Relaxed structures from a DFT study of Ag at the Σ9 (221)[1-10] symmetric tilt grain boundary in bcc Mo

They can include metastable forms and reference structures, such as a clean host or a free molecule. Learned potentials proposed many of the starting structures, and made any amorphous part.

A periodic cell (1 Ag and 143 Mo atoms), relaxed in r2SCAN with the first 21 atoms held:
144
Lattice="6.6838 6.6838 0 -6.6838 6.6838 0 0 0 25.7116" pbc="T T T"
Mo -2.228 5.874 0.525
Mo 2.228 5.874 0.525
Mo 0 12.558 0.525
Mo 0 4.36 0.55
Mo -2.228 11.044 0.55
Mo 2.228 11.044 0.55
Mo -2.228 2.847 0.97
Mo 2.228 2.847 0.97
Mo 0 9.531 0.97
Mo 0 1.44 1.784
Mo -2.228 8.124 1.784
Mo 2.228 8.124 1.784
Mo -2.228 5.255 23.908
Mo 2.228 5.255 23.908
Mo 0 11.939 23.908
Mo -4.456 6.87 24.622
Mo 0 6.87 24.622
Mo 4.456 6.87 24.622
Mo 0 1.664 24.924
Mo -2.228 8.348 24.924
Mo 2.228 8.348 24.924
Mo -4.456 6.613 2.278
Mo 0.001 6.613 2.28
Mo 4.456 6.613 2.278
Mo -2.229 5.049 2.838
Mo 2.228 5.049 2.838
Mo -0.001 11.733 2.839
Mo 0 3.601 3.249
Mo -2.228 10.285 3.25
Mo 2.228 10.285 3.25
Mo -4.456 8.805 3.805
Mo 0 8.805 3.807
Mo 4.455 8.805 3.806
Mo -0.001 0.651 4.367
Mo -2.229 7.335 4.368
Mo 2.227 7.336 4.368
Mo -4.456 5.834 4.877
Mo -0.001 5.834 4.876
Mo 4.455 5.834 4.877
Mo -2.229 4.342 5.391
Mo 2.228 4.343 5.391
Mo -0.001 11.027 5.392
Mo 0 2.86 5.918
Mo -2.228 9.543 5.919
Mo 2.228 9.543 5.919
Mo -4.456 8.061 6.441
Mo -0.001 8.062 6.441
Mo 4.455 8.061 6.441
Mo -2.227 6.571 6.977
Mo 2.226 6.57 6.977
Mo 0 13.255 6.975
Mo -4.456 5.089 7.5
Mo 0 5.088 7.499
Mo 4.457 5.088 7.5
Mo -2.23 3.595 8.013
Mo 2.229 3.595 8.014
Mo 0 10.281 8.014
Mo 0 2.119 8.532
Mo -2.227 8.806 8.536
Mo 2.225 8.806 8.536
Mo -4.452 7.307 9.077
Mo 0 7.311 9.081
Mo 4.451 7.307 9.077
Mo -2.228 5.829 9.592
Mo 2.227 5.828 9.592
Mo -0.001 12.514 9.59
Mo 0 4.346 10.137
Mo -2.228 11.039 10.155
Mo 2.227 11.038 10.156
Mo -2.225 2.868 10.639
Mo 2.223 2.869 10.64
Mo -0.001 9.556 10.652
Mo 0 1.439 11.045
Mo -2.236 8.127 11.066
Mo 2.238 8.126 11.066
Mo 0 6.506 11.748
Mo -4.441 6.515 11.753
Mo 4.44 6.516 11.752
Mo -2.205 5.027 12.075
Mo 2.205 5.028 12.076
Mo 0 11.742 12.069
Mo -0.001 9.055 13.336
Mo -0.001 0.811 13.377
Mo -2.231 2.302 13.406
Mo 2.227 2.301 13.406
Mo -2.204 7.481 13.387
Mo 2.202 7.48 13.387
Mo -2.225 10.516 13.803
Mo 2.218 10.517 13.804
Mo -0.002 3.849 13.882
Mo -2.306 5.186 14.641
Mo 2.304 5.184 14.643
Mo -0.003 11.917 14.65
Ag -0.001 6.749 14.989
Mo -4.458 6.736 15.147
Mo 4.455 6.736 15.148
Mo -0.002 1.612 15.695
Mo -2.278 8.332 15.7
Mo 2.275 8.331 15.7
Mo -2.23 3.062 16.128
Mo 2.228 3.062 16.128
Mo -0.001 9.717 16.078
Mo -4.472 4.549 16.669
Mo -0.003 4.512 16.655
Mo 4.469 4.548 16.671
Mo -2.199 6.03 17.205
Mo 2.194 6.03 17.206
Mo -0.003 12.692 17.228
Mo -4.463 7.52 17.738
Mo 4.46 7.52 17.739
Mo -0.002 7.539 17.758
Mo -0.001 2.324 18.253
Mo -2.228 9.017 18.253
Mo 2.224 9.016 18.253
Mo -2.232 3.817 18.774
Mo 2.229 3.817 18.774
Mo -0.001 10.503 18.779
Mo -4.45 5.303 19.292
Mo -0.002 5.298 19.302
Mo 4.445 5.303 19.293
Mo -0.001 0.104 19.842
Mo -2.231 6.79 19.83
Mo 2.228 6.79 19.83
Mo -4.459 8.276 20.357
Mo -0.001 8.274 20.357
Mo 4.458 8.276 20.357
Mo -0.002 3.089 20.87
Mo -2.228 9.769 20.871
Mo 2.226 9.77 20.871
Mo -2.23 4.564 21.39
Mo 2.227 4.564 21.39
Mo -0.002 11.244 21.387
Mo -4.455 6.062 21.939
Mo -0.001 6.065 21.931
Mo 4.454 6.062 21.939
Mo -0.001 0.857 22.449
Mo -2.228 7.543 22.444
Mo 2.227 7.543 22.444
Mo -2.23 2.339 23.012
Mo 2.228 2.339 23.012
Mo -0.001 9.025 23.021
Mo -0.001 3.826 23.495
Mo -2.23 10.509 23.495
Mo 2.227 10.509 23.495

A slab (1 Ag and 143 Mo atoms), relaxed in r2SCAN with the first 21 atoms held:
144
Lattice="6.6838 6.6838 0 -6.6838 6.6838 0 0 0 37.46" pbc="T T F"
Mo -2.228 5.254 17.166
Mo 2.228 5.254 17.166
Mo 0 11.938 17.166
Mo -4.456 6.879 17.912
Mo 0 6.879 17.912
Mo 4.456 6.879 17.912
Mo 0 1.674 18.195
Mo -2.228 8.359 18.195
Mo 2.228 8.358 18.195
Mo 0 4.345 19.529
Mo -2.228 5.859 19.489
Mo 2.228 5.86 19.489
Mo -2.228 11.029 19.529
Mo 2.228 11.029 19.529
Mo 0 12.543 19.489
Mo -2.228 2.831 19.951
Mo 2.228 2.831 19.951
Mo 0 9.515 19.951
Mo 0 1.417 20.765
Mo -2.228 8.102 20.765
Mo 2.228 8.101 20.765
Mo 0 0.929 6.493
Mo -2.228 7.613 6.493
Mo 2.228 7.613 6.494
Mo -2.228 2.35 6.951
Mo 2.228 2.35 6.951
Mo 0 9.034 6.951
Mo 0 3.865 7.423
Mo -2.228 10.549 7.423
Mo 2.228 10.549 7.423
Mo -2.228 5.331 7.858
Mo 2.228 5.331 7.858
Mo 0 12.014 7.858
Mo -4.456 6.792 8.299
Mo 0 6.792 8.299
Mo 4.456 6.792 8.299
Mo 0 1.588 8.868
Mo -2.228 8.272 8.868
Mo 2.228 8.272 8.868
Mo -2.228 3.066 9.406
Mo 2.228 3.066 9.406
Mo 0 9.75 9.406
Mo -4.456 4.557 9.91
Mo 0 4.557 9.91
Mo 4.456 4.557 9.91
Mo -2.228 6.05 10.45
Mo 2.228 6.05 10.45
Mo 0 12.733 10.45
Mo -4.456 7.539 10.977
Mo 0 7.539 10.977
Mo 4.456 7.539 10.977
Mo 0 2.344 11.538
Mo -2.228 9.028 11.538
Mo 2.228 9.028 11.538
Mo -2.228 3.833 12.051
Mo 2.228 3.833 12.051
Mo 0 10.517 12.05
Mo -4.456 5.326 12.559
Mo 0 5.326 12.56
Mo 4.456 5.326 12.559
Mo 0 0.123 13.098
Mo -2.228 6.807 13.098
Mo 2.228 6.807 13.098
Mo -4.456 8.284 13.627
Mo 0 8.284 13.627
Mo 4.456 8.284 13.627
Mo 0 3.094 14.129
Mo -2.228 9.778 14.129
Mo 2.228 9.778 14.129
Mo -2.228 4.568 14.645
Mo 2.228 4.568 14.645
Mo 0 11.252 14.645
Mo -4.456 6.059 15.197
Mo 0 6.059 15.197
Mo 4.456 6.059 15.197
Mo 0 0.859 15.713
Mo -2.228 7.542 15.712
Mo 2.228 7.542 15.712
Mo -2.228 2.339 16.265
Mo 2.228 2.339 16.264
Mo 0 9.022 16.264
Mo 0 3.827 16.749
Mo -2.228 10.511 16.748
Mo 2.228 10.511 16.748
Mo -4.454 6.59 21.262
Mo 0 6.591 21.265
Mo 4.454 6.59 21.262
Mo -2.231 5.025 21.814
Mo 2.231 5.025 21.814
Mo 0 11.711 21.816
Mo 0 3.577 22.232
Mo -2.224 10.259 22.229
Mo 2.224 10.259 22.229
Mo -4.457 8.779 22.795
Mo 0 8.778 22.793
Mo 4.457 8.779 22.794
Mo 0 0.631 23.335
Mo -2.227 7.313 23.347
Mo 2.227 7.313 23.347
Mo 0 5.806 23.841
Mo -4.462 5.815 23.854
Mo 4.462 5.815 23.854
Mo -2.233 4.325 24.36
Mo 2.233 4.325 24.36
Mo 0 11.009 24.37
Mo 0 2.836 24.904
Mo -2.227 9.533 24.893
Mo 2.227 9.533 24.893
Mo -4.46 8.038 25.409
Mo 0 8.043 25.416
Mo 4.46 8.037 25.409
Mo -2.225 6.551 25.927
Mo 2.225 6.551 25.927
Mo 0 13.23 25.963
Mo 0 5.046 26.474
Mo -4.458 5.056 26.493
Mo 4.458 5.056 26.493
Mo -2.238 3.568 27.016
Mo 2.238 3.568 27.016
Mo 0 10.251 27.023
Mo -2.241 8.767 27.535
Mo 2.241 8.767 27.535
Mo 0 2.079 27.559
Mo -4.439 7.272 28.064
Mo 0 7.272 28.053
Mo 4.439 7.272 28.064
Mo -2.22 5.788 28.577
Mo 2.22 5.788 28.577
Mo 0 12.49 28.612
Mo 0 4.294 29.142
Mo -2.188 11.009 29.169
Mo 2.188 11.009 29.169
Mo -2.223 2.859 29.596
Mo 2.223 2.859 29.596
Mo 0 9.492 29.556
Mo 0 1.352 30.05
Mo -2.236 8.091 30.044
Mo 2.236 8.091 30.044
Mo 0 6.534 30.495
Mo -4.328 6.62 30.499
Mo 4.329 6.62 30.499
Mo -2.223 5.12 30.953
Mo 2.224 5.12 30.953
Ag 0 11.852 31.295

A slab (1 Ag and 144 Mo atoms), relaxed in r2SCAN with the first 21 atoms held:
145
Lattice="6.6838 6.6838 0 -6.6838 6.6838 0 0 0 37.46" pbc="T T F"
Mo -2.228 5.254 17.166
Mo 2.228 5.254 17.166
Mo 0 11.938 17.166
Mo -4.456 6.879 17.912
Mo 0 6.879 17.912
Mo 4.456 6.879 17.912
Mo 0 1.674 18.195
Mo -2.228 8.359 18.195
Mo 2.228 8.358 18.195
Mo 0 4.345 19.529
Mo -2.228 5.859 19.489
Mo 2.228 5.86 19.489
Mo -2.228 11.029 19.529
Mo 2.228 11.029 19.529
Mo 0 12.543 19.489
Mo -2.228 2.831 19.951
Mo 2.228 2.831 19.951
Mo 0 9.515 19.951
Mo 0 1.417 20.765
Mo -2.228 8.102 20.765
Mo 2.228 8.101 20.765
Mo 0 0.929 6.494
Mo -2.228 7.613 6.494
Mo 2.228 7.613 6.494
Mo -2.228 2.351 6.952
Mo 2.228 2.351 6.952
Mo 0 9.034 6.952
Mo 0 3.865 7.424
Mo -2.228 10.549 7.424
Mo 2.228 10.549 7.424
Mo -2.228 5.331 7.859
Mo 2.228 5.331 7.859
Mo 0 12.015 7.859
Mo -4.456 6.793 8.299
Mo 0 6.792 8.299
Mo 4.456 6.792 8.299
Mo 0 1.589 8.869
Mo -2.228 8.273 8.869
Mo 2.228 8.273 8.869
Mo -2.228 3.066 9.407
Mo 2.228 3.066 9.407
Mo 0 9.75 9.407
Mo -4.456 4.557 9.911
Mo 0 4.557 9.911
Mo 4.456 4.557 9.911
Mo -2.228 6.05 10.45
Mo 2.228 6.05 10.45
Mo 0 12.734 10.45
Mo -4.456 7.539 10.978
Mo 0 7.54 10.978
Mo 4.456 7.54 10.978
Mo 0 2.345 11.538
Mo -2.228 9.029 11.538
Mo 2.228 9.029 11.538
Mo -2.228 3.833 12.051
Mo 2.228 3.834 12.051
Mo 0 10.517 12.051
Mo -4.456 5.326 12.56
Mo 0 5.326 12.56
Mo 4.456 5.326 12.56
Mo 0 0.123 13.098
Mo -2.228 6.807 13.099
Mo 2.228 6.807 13.098
Mo -4.456 8.284 13.627
Mo 0 8.284 13.627
Mo 4.456 8.284 13.627
Mo 0 3.094 14.129
Mo -2.228 9.778 14.129
Mo 2.228 9.778 14.129
Mo -2.228 4.568 14.645
Mo 2.228 4.568 14.645
Mo 0 11.252 14.645
Mo -4.456 6.059 15.197
Mo 0 6.059 15.197
Mo 4.456 6.059 15.197
Mo 0 0.858 15.712
Mo -2.228 7.542 15.712
Mo 2.228 7.542 15.712
Mo -2.228 2.339 16.265
Mo 2.228 2.339 16.265
Mo 0 9.023 16.265
Mo 0 3.828 16.749
Mo -2.228 10.512 16.749
Mo 2.228 10.511 16.749
Mo -4.456 6.591 21.27
Mo -0.001 6.591 21.269
Mo 4.457 6.591 21.269
Mo -2.228 5.025 21.813
Mo 2.228 5.026 21.812
Mo 0 11.709 21.813
Mo 0.001 3.574 22.23
Mo -2.228 10.258 22.23
Mo 2.228 10.258 22.23
Mo -4.456 8.778 22.795
Mo 0 8.777 22.795
Mo 4.456 8.777 22.794
Mo 0.001 0.628 23.35
Mo -2.229 7.312 23.35
Mo 2.228 7.313 23.347
Mo -4.456 5.809 23.847
Mo 0 5.81 23.847
Mo 4.457 5.81 23.847
Mo -2.228 4.324 24.363
Mo 2.228 4.325 24.366
Mo 0.001 11.008 24.363
Mo -0.003 2.846 24.899
Mo -2.225 9.53 24.899
Mo 2.228 9.53 24.899
Mo -4.456 8.041 25.415
Mo 0 8.039 25.413
Mo 4.457 8.039 25.413
Mo -2.229 6.549 25.933
Mo 2.228 6.553 25.934
Mo 0.002 13.233 25.933
Mo -4.455 5.059 26.485
Mo -0.003 5.062 26.486
Mo 4.46 5.062 26.486
Mo -2.228 3.567 27.017
Mo 2.228 3.577 26.991
Mo 0.001 10.25 27.016
Mo -0.002 2.08 27.549
Mo -2.225 8.764 27.548
Mo 2.228 8.763 27.554
Mo -4.456 7.272 28.062
Mo -0.006 7.271 28.066
Mo 4.463 7.271 28.066
Mo -2.23 5.794 28.6
Mo 2.228 5.797 28.59
Mo 0.003 12.477 28.599
Mo -0.007 4.32 29.153
Mo -2.22 11.004 29.15
Mo 2.229 10.978 29.161
Mo -2.223 2.851 29.612
Mo 2.225 2.872 29.578
Mo -0.004 9.534 29.611
Mo 2.228 8.054 30.048
Mo -0.004 1.393 30.078
Mo -2.22 8.077 30.079
Mo -4.459 6.535 30.519
Mo 4.452 6.549 30.516
Mo 0.004 6.55 30.517
Mo -2.239 5.138 30.975
Mo 2.233 5.082 30.977
Mo 0.012 11.818 30.975
Ag -4.368 8.869 32.173

A slab (1 Ag and 143 Mo atoms), relaxed in r2SCAN with the first 21 atoms held:
144
Lattice="6.6838 6.6838 0 -6.6838 6.6838 0 0 0 37.46" pbc="T T F"
Mo -2.228 5.254 17.166
Mo 2.228 5.254 17.166
Mo 0 11.938 17.166
Mo -4.456 6.879 17.912
Mo 0 6.879 17.912
Mo 4.456 6.879 17.912
Mo 0 1.674 18.195
Mo -2.228 8.359 18.195
Mo 2.228 8.358 18.195
Mo 0 4.345 19.529
Mo -2.228 5.859 19.489
Mo 2.228 5.86 19.489
Mo -2.228 11.029 19.529
Mo 2.228 11.029 19.529
Mo 0 12.543 19.489
Mo -2.228 2.831 19.951
Mo 2.228 2.831 19.951
Mo 0 9.515 19.951
Mo 0 1.417 20.765
Mo -2.228 8.102 20.765
Mo 2.228 8.101 20.765
Ag 0.132 11.345 5.291
Mo 0.005 0.875 6.486
Mo -2.217 7.61 6.488
Mo 2.217 7.616 6.489
Mo -2.224 2.337 6.947
Mo 2.224 2.335 6.949
Mo -0.005 9.008 6.946
Mo 0 3.845 7.417
Mo -2.231 10.552 7.388
Mo 2.236 10.552 7.386
Mo -2.232 5.324 7.854
Mo 2.232 5.324 7.853
Mo -0.005 12.029 7.884
Mo -4.449 6.797 8.316
Mo 0.001 6.771 8.305
Mo 4.45 6.797 8.312
Mo 0 1.589 8.875
Mo -2.226 8.269 8.867
Mo 2.225 8.27 8.865
Mo -2.234 3.065 9.402
Mo 2.235 3.065 9.401
Mo 0 9.75 9.406
Mo -4.454 4.554 9.913
Mo 0 4.552 9.908
Mo 4.454 4.553 9.912
Mo -2.227 6.045 10.453
Mo 2.228 6.045 10.451
Mo -0.001 12.74 10.477
Mo -4.452 7.539 10.978
Mo 0 7.536 10.979
Mo 4.452 7.538 10.978
Mo 0 2.347 11.535
Mo -2.227 9.027 11.537
Mo 2.227 9.027 11.537
Mo 0 10.515 12.05
Mo -2.228 3.829 12.051
Mo 2.228 3.829 12.051
Mo -4.453 5.323 12.56
Mo 0 5.322 12.56
Mo 4.453 5.323 12.56
Mo 0 0.122 13.096
Mo -2.228 6.805 13.098
Mo 2.228 6.805 13.098
Mo -4.455 8.283 13.628
Mo 0 8.282 13.627
Mo 4.455 8.283 13.628
Mo 0 3.093 14.131
Mo -2.227 9.776 14.129
Mo 2.227 9.776 14.129
Mo -2.228 4.567 14.646
Mo 2.228 4.567 14.646
Mo 0 11.251 14.646
Mo -4.456 6.059 15.197
Mo 0 6.059 15.197
Mo 4.456 6.059 15.197
Mo 0 0.858 15.714
Mo -2.228 7.541 15.712
Mo 2.228 7.541 15.712
Mo -2.229 2.339 16.265
Mo 2.229 2.339 16.265
Mo 0 9.022 16.265
Mo 0 3.828 16.749
Mo -2.227 10.511 16.748
Mo 2.228 10.511 16.748
Mo -4.454 6.589 21.265
Mo 0 6.59 21.266
Mo 4.454 6.589 21.265
Mo -2.231 5.025 21.813
Mo 2.231 5.025 21.813
Mo 0 11.711 21.815
Mo 0 3.577 22.234
Mo -2.225 10.259 22.229
Mo 2.225 10.258 22.228
Mo -4.457 8.779 22.792
Mo 0 8.779 22.793
Mo 4.457 8.779 22.792
Mo 0 0.63 23.336
Mo -2.228 7.313 23.347
Mo 2.228 7.313 23.347
Mo 0 5.807 23.84
Mo -4.462 5.815 23.853
Mo 4.462 5.815 23.853
Mo -2.234 4.328 24.36
Mo 2.234 4.328 24.36
Mo 0 11.008 24.369
Mo 0 2.839 24.892
Mo -2.227 9.532 24.891
Mo 2.227 9.532 24.891
Mo -4.461 8.039 25.408
Mo 0 8.041 25.416
Mo 4.461 8.039 25.408
Mo -2.224 6.553 25.927
Mo 2.224 6.553 25.927
Mo 0 13.226 25.966
Mo 0 5.045 26.476
Mo -4.465 5.058 26.496
Mo 4.465 5.058 26.496
Mo -2.232 3.568 27.009
Mo 2.232 3.568 27.009
Mo 0 10.254 27.024
Mo -2.243 8.768 27.533
Mo 2.243 8.768 27.533
Mo 0 2.067 27.565
Mo -4.446 7.265 28.058
Mo 0 7.284 28.061
Mo 4.446 7.265 28.058
Mo -2.225 5.796 28.578
Mo 2.225 5.796 28.578
Mo 0 12.473 28.693
Mo 0 4.317 29.136
Mo -2.197 11.004 29.134
Mo 2.196 11.004 29.134
Mo -2.231 2.878 29.593
Mo 2.231 2.878 29.593
Mo 0 9.521 29.553
Mo 0 1.385 30.013
Mo -2.25 8.069 30.029
Mo 2.25 8.069 30.029
Mo 0 6.544 30.501
Mo -4.378 6.615 30.476
Mo 4.378 6.615 30.476
Mo -2.22 5.117 30.945
Mo 2.22 5.117 30.945

A slab (144 Mo atoms), relaxed in r2SCAN with the first 21 atoms held:
144
Lattice="6.6838 6.6838 0 -6.6838 6.6838 0 0 0 37.46" pbc="T T F"
Mo -2.228 5.254 17.166
Mo 2.228 5.254 17.166
Mo 0 11.938 17.166
Mo -4.456 6.879 17.912
Mo 0 6.879 17.912
Mo 4.456 6.879 17.912
Mo 0 1.674 18.195
Mo -2.228 8.359 18.195
Mo 2.228 8.358 18.195
Mo 0 4.345 19.529
Mo -2.228 5.859 19.489
Mo 2.228 5.86 19.489
Mo -2.228 11.029 19.529
Mo 2.228 11.029 19.529
Mo 0 12.543 19.489
Mo -2.228 2.831 19.951
Mo 2.228 2.831 19.951
Mo 0 9.515 19.951
Mo 0 1.417 20.765
Mo -2.228 8.102 20.765
Mo 2.228 8.101 20.765
Mo 0 0.93 6.495
Mo -2.228 7.614 6.495
Mo 2.228 7.614 6.495
Mo -2.228 2.351 6.952
Mo 2.228 2.351 6.952
Mo 0 9.035 6.952
Mo 0 3.865 7.424
Mo -2.228 10.549 7.424
Mo 2.228 10.549 7.424
Mo -2.228 5.331 7.859
Mo 2.228 5.331 7.859
Mo 0 12.015 7.859
Mo -4.456 6.793 8.3
Mo 0 6.792 8.3
Mo 4.456 6.793 8.3
Mo 0 1.589 8.869
Mo -2.228 8.273 8.869
Mo 2.228 8.273 8.869
Mo -2.228 3.066 9.407
Mo 2.228 3.067 9.407
Mo 0 9.75 9.407
Mo -4.456 4.557 9.911
Mo 0 4.557 9.911
Mo 4.456 4.557 9.911
Mo -2.228 6.05 10.451
Mo 2.228 6.05 10.451
Mo 0 12.734 10.451
Mo -4.456 7.539 10.978
Mo 0 7.539 10.978
Mo 4.456 7.539 10.978
Mo 0 2.345 11.538
Mo -2.228 9.029 11.538
Mo 2.228 9.029 11.538
Mo -2.228 3.833 12.051
Mo 2.228 3.833 12.051
Mo 0 10.517 12.051
Mo -4.456 5.326 12.56
Mo 0 5.326 12.56
Mo 4.456 5.326 12.56
Mo 0 0.123 13.099
Mo -2.228 6.807 13.099
Mo 2.228 6.807 13.099
Mo -4.456 8.284 13.627
Mo 0 8.284 13.627
Mo 4.456 8.284 13.627
Mo 0 3.094 14.129
Mo -2.228 9.778 14.129
Mo 2.228 9.778 14.129
Mo -2.228 4.568 14.645
Mo 2.228 4.568 14.645
Mo 0 11.252 14.645
Mo -4.456 6.059 15.197
Mo 0 6.059 15.197
Mo 4.456 6.059 15.197
Mo 0 0.858 15.712
Mo -2.228 7.542 15.712
Mo 2.228 7.542 15.712
Mo -2.228 2.339 16.265
Mo 2.228 2.339 16.265
Mo 0 9.023 16.265
Mo 0 3.827 16.749
Mo -2.228 10.512 16.749
Mo 2.228 10.511 16.749
Mo -4.456 6.592 21.27
Mo 0 6.592 21.27
Mo 4.456 6.592 21.27
Mo -2.228 5.026 21.813
Mo 2.228 5.027 21.813
Mo 0 11.71 21.813
Mo 0 3.575 22.231
Mo -2.228 10.259 22.231
Mo 2.228 10.259 22.231
Mo -4.456 8.78 22.796
Mo 0 8.78 22.796
Mo 4.456 8.78 22.796
Mo 0 0.631 23.35
Mo -2.228 7.315 23.35
Mo 2.228 7.315 23.35
Mo -4.456 5.813 23.848
Mo 0 5.812 23.848
Mo 4.456 5.813 23.848
Mo -2.228 4.328 24.363
Mo 2.228 4.328 24.363
Mo 0 11.012 24.363
Mo 0 2.851 24.899
Mo -2.228 9.535 24.9
Mo 2.228 9.535 24.9
Mo -4.456 8.045 25.414
Mo 0 8.045 25.414
Mo 4.456 8.045 25.414
Mo -2.228 6.552 25.932
Mo 2.228 6.553 25.932
Mo 0 13.236 25.932
Mo -4.456 5.064 26.487
Mo 0 5.064 26.487
Mo 4.456 5.064 26.487
Mo -2.228 3.574 27.019
Mo 2.228 3.574 27.019
Mo 0 10.258 27.019
Mo 0 2.085 27.551
Mo -2.228 8.769 27.551
Mo 2.228 8.769 27.551
Mo -4.456 7.275 28.061
Mo 0 7.275 28.062
Mo 4.456 7.275 28.061
Mo -2.228 5.799 28.598
Mo 2.228 5.799 28.598
Mo 0 12.483 28.597
Mo 0 4.318 29.168
Mo -2.228 11.002 29.168
Mo 2.228 11.002 29.168
Mo -2.228 2.86 29.607
Mo 2.228 2.86 29.607
Mo 0 9.545 29.607
Mo 0 1.393 30.043
Mo -2.228 8.077 30.043
Mo 2.228 8.077 30.043
Mo -4.456 6.566 30.513
Mo 0 6.566 30.513
Mo 4.455 6.566 30.513
Mo -2.228 5.139 30.97
Mo 2.228 5.139 30.97
Mo 0 11.823 30.97
